Relaxed structures: amorphous As24Ge11.5Ga10Te34.9Se19.6

A learned potential made each cell by melting and quenching, and set its density. DFT then relaxed only the atoms.

A cell of the glass (As20Ga8Ge9Se16Te28), relaxed in r2SCAN-D3:
81
Lattice="13.6278 0 0 0 13.6278 0 0 0 13.6278" pbc="T T T"
Se 3.418 7.51 0.447
Te 1.239 3.936 0.721
Se 12.435 12.517 0.898
Se 13.163 8.441 1.044
Se 5.185 4.125 1.059
Te 9.385 10.012 1.153
As 3.86 12.239 1.346
Se 8.577 3.108 1.423
Ga 10.723 7.783 1.514
Te 6.509 12.794 1.946
Ge 3.427 2.343 1.98
Te 12.353 1.899 2.549
As 11.879 4.523 2.55
Ga 10.965 11.619 2.574
Te 7.022 8.583 2.717
As 0.542 5.512 2.786
Ga 9.702 1.813 3.032
Se 9.286 13.13 3.408
Te 2.421 12.874 3.506
Te 6.636 5.926 3.901
As 4.844 9.733 3.882
Te 10.403 7.227 4.032
Te 5.827 1.904 4.133
As 3.94 5.176 4.147
Se 12.263 10.558 4.3
Se 1.309 4.236 4.737
Te 6.299 11.755 4.739
Se 1.296 8.114 4.764
As 11.282 4.867 4.894
Ge 4.37 13.547 5.057
Te 13.137 1.185 5.158
Te 9.303 3.198 5.221
Ge 3.097 6.893 5.701
As 5.126 3.812 5.873
As 10.957 0.196 6.229
Ga 6.951 7.106 6.228
Te 4.774 8.772 6.363
Ge 12.025 11.615 6.416
As 13.226 7.732 6.469
Se 8.61 8.76 6.619
Ge 0.436 5.328 6.861
Te 0.856 11.386 7.334
Te 3.245 2.781 7.482
Te 4.01 0.108 7.584
Se 2.636 5.849 7.789
As 0.202 1.012 8.137
Se 10.712 10.798 8.242
Te 7.105 5.615 8.315
As 0.744 8.982 8.341
Ge 13.274 3.431 8.379
As 11.425 0.687 8.643
As 10.861 3.13 8.655
Ge 8.757 7.589 8.711
As 6.765 10.488 8.928
Te 11.184 6.728 9.037
Te 8.013 12.845 8.985
Ga 12.142 9.207 9.295
Te 4.276 8.18 10.098
As 8.158 9.187 10.516
Te 1.213 1.05 10.567
Te 5.009 11.399 10.734
As 6.35 0.178 10.766
As 0.477 3.586 10.779
As 11.578 3.614 11.044
Te 4.067 4.429 11.174
Se 0.685 6.825 11.258
Se 7.845 3.709 11.504
As 6.381 7.904 11.68
Se 11.59 9.671 11.658
Ga 2.416 8.382 12.032
Te 1.757 10.881 12.139
Se 11.321 1.611 12.312
As 5.818 2.932 12.486
Ge 12.469 7.591 12.502
Te 7.898 13.319 12.82
Ga 9.051 2.132 12.941
Te 10.506 6.094 13.135
Te 5.988 10.106 13.073
Ga 13.178 10.604 13.409
Te 3.378 0.689 13.471
Ge 3.381 5.247 13.53

A cell of the glass (As18Ga8Ge9Se15Te27), relaxed in r2SCAN-D3:
77
Lattice="13.4037 0 0 0 13.4037 0 0 0 13.4037" pbc="T T T"
Ge 2.208 1.41 0.283
Se 6.365 5.294 0.708
As 2.819 10.003 0.804
Se 6.516 10.027 0.976
Ga 4.009 4.533 1.3
Se 9.73 12.119 1.298
Te 0.731 11.134 1.86
Te 8.752 1.994 2.019
Te 12.447 8.751 2.203
Te 10.578 6.222 2.339
As 2.745 6.386 2.334
Te 0.4 2.965 2.508
Ge 6.839 3.679 2.463
Ge 6.914 7.019 2.529
Ge 4.686 9.702 2.48
Ge 7.948 11.174 2.536
Se 4.708 2.739 2.761
As 4.587 7.487 3.469
As 6.635 13.017 3.498
Ga 12.214 4.635 3.574
Te 9.006 9.425 4.089
Ga 0.376 1.269 4.436
Se 7.206 5.139 4.375
Te 4.955 11.251 4.54
Te 12.283 12.467 4.455
Se 2.507 0.331 4.696
Ga 9.601 5.671 4.772
Te 1.957 9.515 4.756
Se 10.665 3.492 5.133
Te 0.39 5.898 5.358
Te 8.166 0.017 5.551
Ga 9.737 11.372 5.573
Ga 1.3 11.9 5.654
As 12.703 8.217 5.967
Se 6.53 7.405 6.518
Te 10.166 7.455 6.629
Se 5.497 2.169 6.941
Ga 12.289 4.28 6.861
As 2.856 8.282 6.857
Te 0.443 2.249 7.424
Ge 12.079 12.787 7.404
As 7.411 3.475 7.487
As 6.85 9.498 7.54
Se 10.63 10.808 7.665
Te 3.681 5.225 7.971
As 0.735 8.564 8.125
As 4.427 10.113 8.077
Ga 6.26 5.639 8.207
Te 1.107 11.981 8.252
As 3.851 2.707 8.648
Te 10.665 4.63 8.917
Te 0.829 6.198 9.347
Te 10.789 0.745 9.424
Te 7.396 13.054 9.434
As 4.881 12.385 9.512
Ge 7.29 2.355 9.652
Te 7.914 8.74 9.779
As 12.713 2.483 9.86
As 11.72 6.825 9.924
Se 3.901 8.991 10.104
Se 6.944 6.476 10.362
Se 5.221 2.892 10.632
Te 10.837 10.329 11.282
As 5.266 10.667 11.263
Te 0.086 9.764 11.354
Te 0.715 0.501 11.49
Te 8.896 3.082 11.586
Ge 10.647 12.906 11.76
As 3.215 11.583 12.307
Te 11.674 6.012 12.461
Te 2.571 3.954 12.622
As 8.4 12.649 12.723
Se 12.181 0.639 13.173
As 7.491 1.558 13.177
Ge 13.177 7.973 13.236
Se 4.279 0.035 13.315
Te 2.506 7.336 13.278

A cell of the glass (As20Ga8Ge9Se16Te28), relaxed in r2SCAN-D3:
81
Lattice="13.6278 0 0 0 13.6278 0 0 0 13.6278" pbc="T T T"
Se 7.346 7.817 0.146
Se 5.042 4.947 0.304
Te 2.178 12.065 0.379
Ga 5.579 9.493 0.489
Ge 1.92 2.302 0.636
Se 8.866 4.245 0.579
As 10.971 9.29 0.628
Ge 6.278 2.89 0.974
As 12.263 3.239 1.079
Te 8.702 0.366 1.194
Te 1.747 4.841 1.172
Te 12.7 11.141 1.302
Te 6.027 11.925 1.323
Se 13.563 1.298 1.579
Se 3.805 1.286 1.77
Ge 10.03 2.495 1.909
As 0.548 8.914 1.854
Te 4.149 8.079 2.115
As 12.023 7.694 2.289
Te 8.655 10.38 2.787
Ge 8.904 12.895 3.588
Te 7.101 6.187 3.796
Te 1.442 6.376 3.933
As 0.767 9.985 4.08
Se 9.956 3.466 4.2
As 3.625 4.786 4.213
As 11.954 9.184 4.327
Se 11.152 13.343 4.275
Se 6.257 2.299 4.477
Te 4.574 9.156 4.623
As 9.161 8.94 4.885
Ga 7.124 0.058 5.145
Te 2.307 2.717 5.142
Ga 7.705 4.069 5.199
As 2.044 8.333 5.522
Te 4.783 12.726 5.53
Ga 10.528 1.545 5.691
As 6.066 7.243 5.938
Ga 4.489 1.629 6.127
Te 12.597 7.348 6.065
As 7.71 10.198 6.203
Te 4.193 5.553 6.603
Te 1.249 12.861 6.651
Te 10.142 6.229 6.856
Se 11.143 11.161 7.117
Te 8.675 0.425 7.245
Te 12.439 2.485 7.163
Se 7.752 4.452 7.583
Te 4.422 9.343 7.979
Ga 2.56 11.131 8.132
Ge 13.172 11.701 8.192
Ga 7.212 2.261 8.428
Se 4.891 1.844 8.507
As 11.124 4.355 8.462
Ge 8.395 9.663 8.522
As 10.84 9.338 8.674
Se 1.526 4.023 8.797
Se 0.693 9.719 8.775
Te 13.346 5.774 9.022
Se 7.281 7.874 9.74
As 7.604 11.672 9.776
Ga 5.38 10.639 10.047
Se 4.39 5.305 10.303
Te 3.441 12.567 10.267
Te 12.521 12.794 10.497
Ge 11.264 10.559 10.813
Te 8.138 1.688 11.033
Ge 2.381 4.254 11.024
Te 10.693 7.032 11.347
As 2.098 10.796 11.741
Ge 8.438 8.316 11.777
Se 2.218 2.013 11.912
As 9.571 3.861 11.929
As 6.145 4.789 11.853
Te 4.207 9.067 11.875
Te 8.837 10.966 11.976
As 5.856 2.372 12.101
As 12.355 8.835 12.23
Te 11.711 2.4 12.29
Te 0.782 5.784 12.388
As 4.36 13.421 13.531

A cell of the glass (As18Ga8Ge9Se15Te27), relaxed in r2SCAN-D3:
77
Lattice="13.4037 0 0 0 13.4037 0 0 0 13.4037" pbc="T T T"
Se 9.214 8.978 0.019
As 4.711 1.28 0.122
Ga 7.91 11.003 0.146
As 10.743 2.979 0.202
As 11.863 11.596 0.305
Se 3.003 12.971 0.395
As 7.515 5.713 0.484
Se 9.108 12.901 1.269
Se 5.886 10.544 1.357
Te 3.97 3.38 1.483
As 12.561 0.214 1.617
Te 0.135 4.567 1.687
Ge 8.315 7.714 1.809
As 1.633 0.652 2.021
Te 7.328 3.597 2.007
Te 0.359 9.009 1.999
Te 10.041 3.357 2.661
Ge 2.856 10.328 2.661
Ga 1.209 6.643 2.799
Se 3.608 6.512 2.998
As 6.564 9.083 3.07
Se 10.139 7.138 3.278
Se 2.042 12.458 3.756
Te 8.328 10.73 4.138
Te 11.729 13.205 4.203
As 5.454 1.324 4.266
Se 1.705 2.734 4.785
Ge 9.508 8.623 5.021
As 7.773 1.12 5.177
Ga 3.108 7.233 5.22
Te 0.412 6.82 5.324
Te 3.089 9.809 5.321
Te 12.929 10.836 5.444
Te 5.146 3.702 5.507
Ga 13.34 1.435 5.754
Te 7.686 6.998 5.958
Se 11.623 3.314 6.095
Ga 0.575 4.368 6.054
Te 4.432 13.283 6.201
As 7.599 3.307 6.429
As 11.286 9.1 6.613
As 6.955 12.932 6.983
Te 4.15 6.138 7.404
Se 0.803 0.598 7.782
Ge 6.11 7.854 7.849
Te 10.209 12.806 7.838
As 9.547 10.302 7.948
Ga 12.755 12.202 7.852
Ge 4.757 1.926 8.139
Te 4.98 10.182 8.083
As 7.294 1.657 8.284
Ge 11.956 4.136 8.358
Se 0.878 4.336 8.482
Se 10.869 6.215 8.488
Te 1.12 8.514 8.835
Ge 13.073 10.492 9.615
Se 3.877 0.26 9.804
Ga 12.465 7.361 9.878
Te 10.674 2.711 10.108
Te 10.682 9.547 10.221
Te 4.811 4.027 10.294
Te 7.058 7.633 10.278
Ge 5.887 9.966 10.517
As 8.804 4.492 10.626
Te 7.401 11.932 11.146
Te 7.005 2.625 11.302
Ge 3.571 1.926 11.425
Te 11.444 13.256 11.747
Se 4.002 10.117 11.944
Te 1.13 2.587 11.989
Te 0.649 11.065 12.032
Se 12.602 6.916 12.183
Te 3.316 7.674 12.328
As 9.311 1.004 12.833
As 9.706 5.15 12.833
Ga 0.882 8.463 12.844
As 2.075 4.586 13.366

A cell of the glass (As20Ga8Ge10Se16Te29), relaxed in r2SCAN-D3:
83
Lattice="13.7416 0 0 0 13.7416 0 0 0 13.7416" pbc="T T T"
Ge 9.603 8.118 0.249
Se 13.001 6.884 0.428
Te 3.044 7.966 0.641
Te 6.772 2.061 1.025
Te 1.355 1.236 1.146
As 4.554 13.466 1.121
Se 9.448 5.765 1.177
As 8.176 12.077 1.424
Te 9.481 2.322 1.538
As 2.278 12.4 1.472
As 3.453 5.521 1.581
As 4.445 9.693 1.98
Ge 6.298 8.083 2.122
As 10.054 13.49 2.095
Ga 13.064 5.951 2.588
Te 12.427 3.331 2.698
As 6.169 12.474 2.851
Te 5.629 5.777 3.018
Te 0.696 9.523 3.002
As 12.924 11.758 3.183
Ge 9.487 6.436 3.434
As 6.576 1.061 3.564
Te 8.299 8.774 3.631
Te 1.738 5.878 3.739
Te 3.952 1.573 3.841
Te 3.077 9.846 4.28
Ge 0.89 3.37 4.376
Te 11.76 7.144 4.477
Se 0.446 13.157 4.654
Ga 10.986 3.378 4.949
Te 8.634 4.437 4.856
Te 11.209 11.127 5.102
Se 10.491 1.102 5.492
Te 12.998 4.529 6.347
Ge 3.827 0.802 6.387
Se 4.693 7.125 6.535
As 13.101 12.114 6.619
Te 5.277 4.687 6.911
Te 6.378 0.832 6.981
Te 0.881 8.699 7.042
Ge 12.054 0.575 7.158
As 2.87 12.416 7.211
As 0.126 2.289 7.438
As 2.637 2.693 7.472
As 4.989 11.075 7.475
Te 8.135 9.773 7.584
Se 9.078 6.399 7.686
Ga 3.017 7.764 8.173
Ge 7.235 5.139 8.555
Se 11.478 10.417 8.788
As 5.981 12.829 8.9
As 8.359 12.002 8.966
Ga 0 9.758 9.22
Se 11.244 1.231 9.335
Ge 8.548 7.982 9.463
Se 2.953 1.781 9.648
Se 2.72 5.77 9.599
Te 4.069 9.802 9.624
As 2.877 13.023 9.619
Se 0.451 12.349 9.687
As 13.245 2.516 9.87
Te 12.217 4.91 9.919
Te 8.021 3.326 10.192
As 6.519 6.795 10.208
Ga 0.619 6.117 10.832
Ga 10.532 10.231 10.968
Se 8.173 10.812 11.048
Se 10.248 7.819 11.319
Ge 4.124 7.048 11.402
Te 0.54 8.638 11.452
Se 9.151 0.422 11.899
As 7.516 5.319 11.939
Ga 0.017 12.348 12.08
Te 5.244 12.483 12.56
Te 5.018 4.76 12.658
Se 11.788 11.098 12.874
Te 12.969 0.997 12.951
Se 2.048 11.51 13.036
Te 3.09 2.319 13.087
Te 0.936 5.069 13.292
Te 6.968 8.405 13.361
Ge 7.439 13.514 13.358
Ga 10.768 13.287 13.493

A cell of the glass (As20Ga8Ge9Se16Te28), relaxed in r2SCAN-D3:
81
Lattice="13.6278 0 0 0 13.6278 0 0 0 13.6278" pbc="T T T"
Te 2.183 8.31 0.137
Te 6.289 2.474 0.159
Se 5.295 5.997 0.242
Te 9.419 4.879 0.342
Se 5.741 12.171 0.534
Te 13.443 4.25 0.626
Se 8.494 9.476 0.671
As 2.591 10.818 0.892
As 13.589 13.566 0.868
Ge 8.028 11.819 1.075
Ga 10.778 9.259 1.404
As 0.249 11.222 1.627
Se 3.016 3.604 1.767
As 4.483 1.71 1.89
As 11.617 6.968 1.953
Te 10.544 1.678 2.335
Te 5.783 9.047 2.47
Ga 12.91 2.621 2.748
Ga 2.053 7.862 2.779
Se 0.966 0.853 2.891
Se 13.423 7.799 3.503
Te 3.371 10.137 3.466
Te 7.366 5.163 3.746
Te 7.886 12.685 3.675
Te 11.002 10.522 3.809
Te 5.925 2.643 3.932
Se 3.307 6.136 3.987
Ga 10.701 13.329 3.979
Te 10.153 6.931 4.119
Ge 5.558 7.048 4.208
As 8.563 10.36 4.797
Se 13.17 3.759 4.864
Ge 10.607 4.321 4.91
Te 13.348 13.025 4.947
Se 3.321 0.401 5.388
As 8.573 2.208 6.071
Te 1.454 9.229 6.118
Ga 12.852 1.708 6.227
Se 10.502 0.759 6.306
Ga 3.073 7.19 6.309
Se 5.435 7.867 6.416
Ge 4.748 2.172 6.452
Ge 11.636 11.513 7.028
As 9.085 11.192 7.087
Te 6.912 0.549 7.169
Se 10.841 5.11 7.24
Te 12.242 8.737 7.353
Te 2.388 5.115 7.636
Te 4.751 11.28 7.666
As 3.153 13.376 7.675
As 1.1 11.981 7.868
Ge 9.133 3.668 7.965
Te 9.385 8.772 7.959
Te 0.44 1.986 8.487
Te 6.93 4.956 8.516
As 2.028 9.913 8.886
Te 11.582 12.219 9.587
As 13.346 9.225 9.807
As 0.309 13.293 9.769
Te 10.029 2.38 10.062
Ga 2.24 5.98 10.062
Ge 4.876 11.738 10.237
Te 4.59 7.403 10.478
Te 10.446 6.458 10.63
Se 4.55 0.42 10.666
As 11.798 4.243 10.692
Se 0.275 7.078 10.798
Se 7.075 10.944 10.775
As 7.125 4 10.924
As 2.928 3.796 11.133
As 8.056 13.152 11.061
Se 2.999 10.682 11.261
Ge 4.993 5.019 11.686
As 8.278 6.01 11.924
Ga 6.169 0.23 12.454
As 11.246 3.314 12.914
Te 2.075 0.424 12.979
As 4.809 8.221 13.086
Te 9.655 13.063 13.09
Ge 2.017 3.04 13.296
Te 12.552 10.199 13.302
